Relaxed point defects in Y4HgSe2 (Cmcm)

Each is one defect in a periodic cell, named by the atoms that it adds and removes. Nearby atoms may have rearranged, and its site needn't be the most stable one. Unless it was free, the lattice is the bulk crystal's, which may come from another functional.

One Hg vacancy (Hg9Se20Y40), relaxed in r2SCAN+rVV10:
69
Lattice="-10.0824 -6.5724 0 0 -13.1447 0 -20.1648 -13.1447 13.9165" pbc="T T T"
Y -8.071 -13.14 0.052
Y -2.011 -6.568 0.052
Se -10.082 -14.966 0.827
Se -6.069 -14.981 0.844
Se -4.013 -8.409 0.844
Se -8.063 -8.345 0.842
Se -2.02 -1.773 0.842
Y -12.053 -16.801 1.744
Y -8.112 -16.801 1.744
Y -6.073 -10.174 1.741
Y -10.082 -10.117 1.732
Y -4.009 -3.601 1.741
Y -11.953 -20.379 3.479
Hg -14.083 -18.251 3.479
Y -10.082 -13.972 3.479
Y -14.103 -13.929 3.479
Y -6.062 -13.929 3.479
Hg -12.042 -11.707 3.479
Hg -8.123 -11.707 3.479
Y -8.212 -7.234 3.479
Hg -6.082 -5.106 3.479
Y -12.053 -16.801 5.214
Y -8.112 -16.801 5.214
Y -16.156 -16.746 5.217
Y -14.092 -10.174 5.217
Y -10.082 -10.117 5.227
Se -16.152 -21.554 6.114
Se -14.096 -14.981 6.114
Se -10.082 -14.966 6.131
Se -18.145 -14.917 6.116
Se -12.102 -8.345 6.116
Y -18.153 -19.712 6.906
Y -12.094 -13.14 6.906
Y -14.132 -19.734 6.966
Y -16.115 -13.161 6.966
Y -20.165 -13.213 7.171
Se -18.131 -24.488 7.788
Se -20.165 -17.918 7.768
Se -16.139 -17.917 7.774
Se -12.116 -17.916 7.788
Se -14.108 -11.345 7.774
Y -20.165 -22.704 8.675
Y -16.124 -22.695 8.68
Y -22.178 -16.124 8.674
Y -18.151 -16.124 8.674
Y -14.123 -16.123 8.68
Hg -24.203 -27.737 10.437
Y -22.209 -25.46 10.437
Hg -22.173 -21.181 10.437
Hg -18.156 -21.181 10.437
Y -24.175 -18.904 10.437
Y -20.165 -18.898 10.437
Y -16.154 -18.904 10.437
Hg -20.165 -14.565 10.437
Hg -16.126 -14.593 10.437
Y -18.12 -12.315 10.437
Y -26.206 -29.268 12.195
Y -24.206 -22.695 12.195
Y -20.165 -22.704 12.2
Y -22.178 -16.124 12.201
Y -18.151 -16.124 12.201
Se -28.214 -31.06 13.087
Se -26.222 -24.489 13.101
Se -22.198 -24.488 13.087
Se -24.19 -17.917 13.101
Se -20.165 -17.918 13.106
Y -20.165 -13.213 13.704
Y -24.214 -26.306 13.909
Y -26.198 -19.734 13.909

One Se vacancy (Hg10Se19Y40), relaxed in r2SCAN+rVV10:
69
Lattice="-10.0824 -6.5724 0 0 -13.1447 0 -20.1648 -13.1447 13.9165" pbc="T T T"
Y -4.022 -13.143 0.006
Y -6.06 -6.571 0.006
Y -8.155 -13.223 0.097
Y -1.928 -6.651 0.097
Se -6.036 -14.953 0.817
Se -8.09 -8.373 0.82
Se -4.047 -8.381 0.817
Se -1.993 -1.801 0.82
Y -12.023 -16.669 1.704
Y -8.141 -16.669 1.704
Y -10.082 -10.203 1.725
Y -6.062 -10.16 1.723
Y -4.02 -3.588 1.723
Hg -10.082 -18.265 3.449
Hg -14.089 -18.246 3.418
Y -10.082 -13.972 3.387
Hg -6.076 -5.101 3.418
Y -12.103 -20.539 3.477
Y -14.132 -13.965 3.471
Y -6.033 -13.965 3.471
Hg -12.099 -11.706 3.502
Hg -8.066 -11.706 3.502
Y -8.061 -7.395 3.477
Y -16.123 -16.747 5.224
Y -12.103 -16.74 5.215
Y -8.062 -16.74 5.215
Y -14.124 -10.174 5.224
Y -10.082 -10.156 5.235
Se -16.13 -21.52 6.13
Se -18.144 -14.947 6.14
Se -14.117 -14.948 6.13
Se -10.082 -14.949 6.1
Se -12.104 -8.374 6.14
Y -18.154 -19.715 6.928
Y -12.093 -13.143 6.928
Y -14.115 -19.722 6.986
Y -20.165 -13.151 6.989
Y -16.132 -13.15 6.986
Se -18.151 -24.475 7.776
Se -20.165 -17.925 7.786
Se -16.141 -17.921 7.781
Se -12.096 -17.903 7.776
Se -14.107 -11.349 7.781
Y -20.165 -22.68 8.687
Y -16.117 -22.699 8.684
Y -22.175 -16.131 8.692
Y -18.155 -16.131 8.692
Y -14.13 -16.127 8.684
Hg -24.19 -27.735 10.439
Y -22.193 -25.437 10.449
Hg -22.2 -21.209 10.447
Hg -18.13 -21.209 10.447
Y -24.19 -18.909 10.441
Y -20.165 -18.944 10.444
Y -16.139 -18.909 10.441
Hg -20.165 -14.552 10.432
Hg -16.14 -14.591 10.439
Y -18.137 -12.292 10.449
Y -26.178 -29.295 12.203
Y -24.235 -22.723 12.203
Y -22.164 -16.128 12.188
Y -18.166 -16.128 12.188
Y -20.165 -22.605 12.289
Se -28.223 -31.04 13.096
Se -26.274 -24.542 13.117
Se -22.19 -24.467 13.096
Se -24.138 -17.969 13.117
Se -20.165 -17.941 13.086
Y -20.165 -26.26 13.88
